Relaxed surfaces of Sc2SeS (R3m)

Miller indices refer to the conventional cell with roughly a = 3.7 Å, c = 19.4 Å. A slab's termination, or an adsorbate's site, needn't be the most stable one. Unless it was free, the lattice is the bulk crystal's, which may come from another functional.

A (01-12) slab (3 S, 6 Sc and 3 Se atoms), relaxed in RPBE with the first 7 atoms held:
12
Lattice="3.727 0 0 0 6.8907 0 0 0 22.6337" pbc="T T F"
Se 0 0.945 6.116
Sc 1.863 5.996 6.829
S 0 4.218 7.151
Sc 1.863 2.411 7.739
Se 1.863 0.02 9.266
Sc 0 4.876 9.73
S 1.863 3.202 10.312
Sc 0 1.451 10.921
Se 0 5.875 12.412
Sc 1.863 3.816 12.703
Sc 1.863 0.602 13.587
S 0 2.323 13.624

A (01-12) slab (3 S, 6 Sc and 3 Se atoms), relaxed in RPBE with the first 7 atoms held:
12
Lattice="3.727 0 0 0 6.8907 0 0 0 22.6337" pbc="T T F"
S 0 2.32 6.534
Sc 1.863 0.6 6.574
Sc 1.863 3.821 7.435
Se 0 5.877 7.741
Sc 0 1.446 9.266
S 1.863 3.202 9.822
Sc 0 4.876 10.404
Se 1.863 0.015 10.791
Sc 1.863 2.413 12.37
S 0 4.221 12.972
Sc 1.863 6.003 13.253
Se 0 0.947 13.973

A (01-12) slab with N added as an adsorbate (1 N, 6 S, 12 Sc and 6 Se atoms), relaxed in RPBE with the first 14 atoms held:
25
Lattice="-7.4539 0 0 -3.727 -6.8907 0 0 0 22.6337" pbc="T T F"
Se -7.454 -5.945 6.116
Se -3.727 -5.945 6.116
Sc -5.59 -0.895 6.829
Sc -1.863 -0.895 6.829
S -7.454 -2.673 7.151
S -3.727 -2.673 7.151
Sc -9.317 -4.479 7.739
Sc -5.59 -4.479 7.739
Se -9.317 -6.871 9.266
Se -5.59 -6.871 9.266
Sc -7.454 -2.015 9.73
Sc -3.727 -2.015 9.73
S -9.317 -3.689 10.312
S -5.59 -3.689 10.312
Sc -7.493 -5.402 10.884
Sc -3.688 -5.402 10.883
Se -7.432 -0.965 12.316
Se -3.754 -0.965 12.317
Sc -5.593 -3.025 12.669
Sc -9.321 -6.256 13.503
S -7.464 -4.53 13.615
S -3.722 -4.53 13.615
Sc -1.866 -2.572 13.708
Sc -5.593 -6.434 13.93
N -1.865 -1.149 14.939

A (01-12) slab (6 S, 12 Sc and 6 Se atoms), relaxed in RPBE with the first 14 atoms held:
24
Lattice="-7.4539 0 0 -3.727 -6.8907 0 0 0 22.6337" pbc="T T F"
Se -7.454 -5.945 6.116
Se -3.727 -5.945 6.116
Sc -5.59 -0.895 6.829
Sc -1.863 -0.895 6.829
S -7.454 -2.673 7.151
S -3.727 -2.673 7.151
Sc -9.317 -4.479 7.739
Sc -5.59 -4.479 7.739
Se -9.317 -6.871 9.266
Se -5.59 -6.871 9.266
Sc -7.454 -2.015 9.73
Sc -3.727 -2.015 9.73
S -9.317 -3.689 10.312
S -5.59 -3.689 10.312
Sc -7.454 -5.442 10.921
Sc -3.727 -5.442 10.921
Se -7.454 -1.016 12.41
Se -3.727 -1.016 12.41
Sc -5.59 -3.074 12.705
Sc -1.863 -3.073 12.704
Sc -9.317 -6.291 13.585
Sc -5.59 -6.29 13.584
S -7.454 -4.566 13.631
S -3.727 -4.566 13.631

A (01-15) slab (3 S, 6 Sc and 3 Se atoms), relaxed in RPBE with the first 7 atoms held:
12
Lattice="3.727 0 0 1.8635 8.4729 0 0 0 20.3724" pbc="T T F"
S 1.863 4.609 6.111
Sc 3.727 2.847 6.371
Se 3.727 0.052 6.48
Sc 3.727 6.391 6.538
Sc 1.863 0.766 8.694
S 3.727 2.604 8.812
Sc 1.863 4.375 8.875
Se 3.727 6.486 9.153
Sc 1.863 7.306 10.976
Sc 3.727 2.509 11.278
S 1.863 0.615 11.519
Se 1.863 4.467 11.702

A (01-15) slab (3 S, 6 Sc and 3 Se atoms), relaxed in RPBE with the first 5 atoms held:
12
Lattice="3.727 0 0 1.8635 8.4729 0 0 0 20.3724" pbc="T T F"
Se 1.863 4.45 6.161
S 1.863 0.603 6.353
Sc 3.727 2.495 6.593
Sc 1.863 7.29 6.887
Se 3.727 6.44 8.694
S 3.727 2.557 9.031
Sc 1.863 4.372 8.984
Sc 1.863 0.693 9.237
Sc 3.727 6.335 11.332
Se 3.727 0.003 11.409
Sc 3.727 2.795 11.477
S 1.863 4.553 11.748

A (01-15) slab with N added as an adsorbate (1 N, 6 S, 12 Sc and 6 Se atoms), relaxed in RPBE with the first 10 atoms held:
25
Lattice="7.4539 0 0 1.8635 8.4729 0 0 0 20.3724" pbc="T T F"
Se 1.863 4.45 6.161
Se 5.59 4.45 6.161
S 1.863 0.603 6.353
S 5.59 0.603 6.353
Sc 3.727 2.495 6.593
Sc 7.454 2.495 6.593
Sc 1.863 7.29 6.887
Sc 5.59 7.29 6.887
Se 3.727 6.44 8.694
Se 7.454 6.44 8.694
Sc 1.871 4.383 8.941
S 7.421 2.571 9.048
Sc 5.585 4.38 8.98
S 3.761 2.557 9.054
Sc 5.605 0.683 9.234
Sc 1.85 0.762 9.624
Sc 7.419 6.285 11.318
N 1.86 1.853 11.37
Sc 3.771 6.386 11.358
Sc 3.556 2.729 11.537
Sc 7.616 2.724 11.534
Se 5.724 8.287 11.511
Se 9.155 8.306 11.471
S 5.574 4.528 11.823
S 1.898 4.751 11.837

A (01-15) slab with N added as an adsorbate (1 N, 6 S, 12 Sc and 6 Se atoms), relaxed in RPBE with the first 10 atoms held:
25
Lattice="7.4539 0 0 1.8635 8.4729 0 0 0 20.3724" pbc="T T F"
Se 1.863 4.45 6.161
Se 5.59 4.45 6.161
S 1.863 0.603 6.353
S 5.59 0.603 6.353
Sc 3.727 2.495 6.593
Sc 7.454 2.495 6.593
Sc 1.863 7.29 6.887
Sc 5.59 7.29 6.887
Se 3.727 6.44 8.694
Se 7.454 6.44 8.694
Sc 1.868 4.352 8.889
Sc 5.589 4.364 8.963
S 3.736 2.582 9.137
S 7.448 2.59 9.138
Sc 1.849 0.725 9.161
Sc 5.61 0.708 9.158
Se 3.757 0.009 11.302
Sc 3.811 6.475 11.323
Sc 7.371 6.452 11.31
Se 9.287 8.466 11.324
S 1.87 4.892 11.471
S 5.587 4.586 11.848
Sc 7.778 2.74 11.881
Sc 3.413 2.778 11.869
N 1.877 2.352 12.87

A (01-15) slab (6 S, 12 Sc and 6 Se atoms), relaxed in RPBE with the first 10 atoms held:
24
Lattice="7.4539 0 0 1.8635 8.4729 0 0 0 20.3724" pbc="T T F"
Se 1.863 4.45 6.161
Se 5.59 4.45 6.161
S 1.863 0.603 6.353
S 5.59 0.603 6.353
Sc 3.727 2.495 6.593
Sc 7.454 2.495 6.593
Sc 1.863 7.29 6.887
Sc 5.59 7.29 6.887
Se 3.727 6.44 8.694
Se 7.454 6.44 8.694
S 3.728 2.558 9.032
S 7.453 2.556 9.032
Sc 1.864 4.376 8.984
Sc 5.59 4.376 8.984
Sc 1.867 0.69 9.233
Sc 5.586 0.691 9.242
Sc 3.725 6.331 11.333
Sc 7.454 6.331 11.334
Se 3.728 0.002 11.412
Se 7.452 0.002 11.413
Sc 3.723 2.794 11.48
Sc 7.457 2.793 11.479
S 5.59 4.547 11.751
S 1.862 4.552 11.751
